Relaxed structures: P-3m1 PtSe2(0001) on P3221 CaIr2P2(0001)

6 cells of PtSe2(0001) on 2 of CaIr2P2(0001), with [1-100] along [2-1-10]; the film is strained by +2.0% and +2.0% in the plane and −2.9% along its normal. The learned potential PET-MAD placed the film on the substrate, for up to three pairs of terminations. DFT then relaxed up to 6 Å on each side of the interface, with the rest of the substrate held and the rest of the film rigid, and the same atoms of each slab alone.

The interface (24 Ca, 48 Ir, 48 P, 18 Pt and 36 Se atoms), relaxed in r2SCAN+rVV10:
174
Lattice="-3.2948 5.7067 0 -9.8844 -5.7067 0 0 0 56" pbc="T T F"
Ir -11.104 -2.972 7.123
P -1.882 0.636 7.442
P -8.313 1.041 7.453
Ir -9.51 -4.88 7.941
Ca -8.017 -2.195 7.859
Ir -6.178 0.77 7.941
Ca -4.445 3.361 7.854
P -5.222 -1.335 7.973
P -11.655 -1.132 8.085
Ir -3.427 -0.128 8.928
Ir -9.871 0.21 8.899
P -8.36 -4.424 9.865
P -5.03 1.239 9.855
Ca -1.343 2.248 10.126
Ca -7.811 2.359 10.148
Ir -12.7 -0.795 10.187
Ir -6.114 -0.818 10.176
P -1.86 -0.685 10.429
P -8.451 -0.6 10.416
Ir -8.216 -2.727 11.316
Ir -4.866 2.913 11.324
P -6.229 -1.939 12.198
P -2.935 3.768 12.198
Ca -10.569 0 12.5
Ir -7.486 0 12.5
Ca -3.98 0 12.5
Ir -0.897 0 12.5
P -9.524 -3.768 12.801
P -6.229 1.939 12.801
Ir -8.185 2.764 13.673
Ir -1.596 2.764 13.673
P -8.449 0.658 14.545
P -1.859 0.658 14.545
Ir -9.436 -4.93 14.846
Ca -7.894 -2.26 14.846
Ir -6.141 0.777 14.846
Ca -4.6 3.447 14.846
P -11.68 -1.281 15.148
P -5.09 -1.281 15.148
Ir -9.988 0 16.02
Ir -3.398 0 16.02
P -8.385 -4.425 16.892
P -5.09 1.281 16.892
Ir -6.141 -0.777 17.193
Ca -7.894 2.26 17.193
Ca -1.305 2.26 17.193
Ir -2.846 4.93 17.193
P -8.449 -0.658 17.495
P -1.859 -0.658 17.495
Ir -8.185 -2.764 18.367
Ir -4.89 2.943 18.367
P -6.229 -1.939 19.238
P -2.935 3.768 19.238
Ca -10.569 0 19.54
Ir -7.486 0 19.54
Ca -3.98 0 19.54
Ir -0.897 0 19.54
P -9.524 -3.768 19.842
P -6.229 1.939 19.842
Ir -8.185 2.764 20.713
Ir -1.596 2.764 20.713
P -8.449 0.658 21.585
P -1.859 0.658 21.585
Ir -9.436 -4.93 21.887
Ca -7.894 -2.26 21.887
Ir -6.141 0.777 21.887
Ca -4.6 3.447 21.887
P -11.68 -1.281 22.188
P -5.09 -1.281 22.188
Ir -9.988 0 23.06
Ir -3.398 0 23.06
P -8.385 -4.425 23.932
P -5.09 1.281 23.932
Ir -6.141 -0.777 24.234
Ca -7.894 2.26 24.234
Ca -1.305 2.26 24.234
Ir -2.846 4.93 24.234
P -8.449 -0.658 24.535
P -1.859 -0.658 24.535
Ir -8.185 -2.764 25.407
Ir -4.89 2.943 25.407
P -6.229 -1.939 26.279
P -2.935 3.768 26.279
Ca -10.569 0 26.58
Ir -7.486 0 26.58
Ca -3.98 0 26.58
Ir -0.897 0 26.58
P -9.524 -3.768 26.882
P -6.229 1.939 26.882
Ir -8.185 2.764 27.754
Ir -1.596 2.764 27.754
P -8.449 0.658 28.626
P -1.859 0.658 28.626
Ir -9.436 -4.93 28.927
Ca -7.894 -2.26 28.927
Ir -6.141 0.777 28.927
Ca -4.6 3.447 28.927
P -11.671 -1.276 29.228
P -5.083 -1.283 29.232
Ir -9.979 0.009 30.112
Ir -3.382 -0.021 30.113
P -8.399 -4.434 30.979
P -5.085 1.265 30.963
Ca -7.927 2.249 31.237
Ca -1.351 2.254 31.223
Ir -6.13 -0.805 31.279
Ir -2.851 4.916 31.263
P -8.441 -0.618 31.613
P -1.839 -0.637 31.626
Ir -8.29 -2.741 32.409
Ir -4.877 2.952 32.415
P -6.263 -2.037 33.303
P -2.86 3.7 33.332
Ca -3.943 0.093 33.545
Ir -7.395 -0.032 33.62
Ir -0.744 -0.018 33.617
Ca -10.584 0.034 33.651
P -9.715 -3.698 33.85
P -6.351 1.97 33.751
Ir -8.279 2.518 34.71
Se -3.843 -1.45 35.934
Se -7.275 -3.913 36.064
Se -10.592 -2 36.056
Se -7.361 -0.142 36.117
Se -0.739 -0.065 36.109
Se -4.056 1.881 36.111
Pt -8.427 -2.037 37.361
Pt -11.705 -0.129 37.414
Pt -5.141 0.009 37.413
Pt -8.479 1.71 37.379
Pt -1.852 1.833 37.375
Pt -5.149 3.763 37.38
Se -6.197 -1.997 38.57
Se -6.318 1.878 38.621
Se -9.518 -3.895 38.651
Se -9.573 -0.24 38.712
Se -2.92 -0.035 38.664
Se -2.978 3.695 38.66
Se -7.351 -3.867 41.135
Se -10.646 -1.965 41.135
Se -4.057 -1.965 41.135
Se -7.351 -0.063 41.135
Se -0.762 -0.063 41.135
Se -4.057 1.84 41.135
Pt -8.448 -1.968 42.398
Pt -11.743 -0.065 42.398
Pt -5.154 -0.065 42.398
Pt -8.448 1.837 42.398
Pt -1.859 1.837 42.398
Pt -5.154 3.739 42.398
Se -9.546 -3.868 43.659
Se -6.252 -1.966 43.659
Se -9.546 -0.064 43.659
Se -2.957 -0.064 43.659
Se -6.252 1.838 43.659
Se -2.957 3.741 43.659
Se -7.355 -3.865 46.318
Se -10.65 -1.962 46.318
Se -4.061 -1.962 46.318
Se -7.355 -0.06 46.318
Se -0.766 -0.06 46.318
Se -4.061 1.842 46.318
Pt -8.453 -1.963 47.566
Pt -11.747 -0.061 47.566
Pt -5.158 -0.061 47.566
Pt -8.453 1.842 47.566
Pt -1.863 1.842 47.566
Pt -5.158 3.744 47.566
Se -9.551 -3.865 48.831
Se -6.256 -1.963 48.831
Se -9.551 -0.06 48.831
Se -2.962 -0.06 48.831
Se -6.256 1.842 48.831
Se -2.962 3.744 48.831

The strained slab of P-3m1 PtSe2(0001) alone (18 Pt and 36 Se atoms), relaxed in r2SCAN+rVV10:
54
Lattice="-3.2948 5.7067 0 -9.8844 -5.7067 0 0 0 25.92" pbc="T T F"
Se -7.309 -3.865 6.527
Se -10.603 -1.963 6.526
Se -4.013 -1.963 6.525
Se -7.309 -0.06 6.526
Se -0.719 -0.061 6.526
Se -4.014 1.841 6.525
Pt -8.407 -1.963 7.791
Pt -11.702 -0.061 7.791
Pt -5.112 -0.06 7.791
Pt -8.407 1.843 7.791
Pt -1.818 1.842 7.791
Pt -5.112 3.744 7.791
Se -9.506 -3.866 9.039
Se -6.211 -1.964 9.04
Se -9.505 -0.061 9.039
Se -2.916 -0.062 9.04
Se -6.211 1.84 9.04
Se -2.916 3.743 9.04
Se -7.309 -3.861 11.698
Se -10.604 -1.959 11.698
Se -4.014 -1.959 11.698
Se -7.309 -0.057 11.698
Se -0.719 -0.057 11.698
Se -4.014 1.845 11.698
Pt -8.406 -1.962 12.961
Pt -11.7 -0.06 12.961
Pt -5.111 -0.06 12.961
Pt -8.406 1.843 12.961
Pt -1.816 1.843 12.961
Pt -5.111 3.745 12.961
Se -9.504 -3.863 14.223
Se -6.209 -1.96 14.223
Se -9.504 -0.058 14.223
Se -2.914 -0.058 14.223
Se -6.209 1.844 14.223
Se -2.914 3.746 14.223
Se -7.313 -3.859 16.881
Se -10.607 -1.957 16.881
Se -4.018 -1.957 16.881
Se -7.313 -0.055 16.881
Se -0.723 -0.055 16.881
Se -4.018 1.848 16.881
Pt -8.41 -1.957 18.13
Pt -11.704 -0.055 18.13
Pt -5.115 -0.055 18.13
Pt -8.41 1.847 18.13
Pt -1.82 1.847 18.13
Pt -5.115 3.75 18.13
Se -9.508 -3.859 19.395
Se -6.214 -1.957 19.395
Se -9.508 -0.055 19.395
Se -2.919 -0.055 19.395
Se -6.214 1.847 19.395
Se -2.919 3.75 19.395
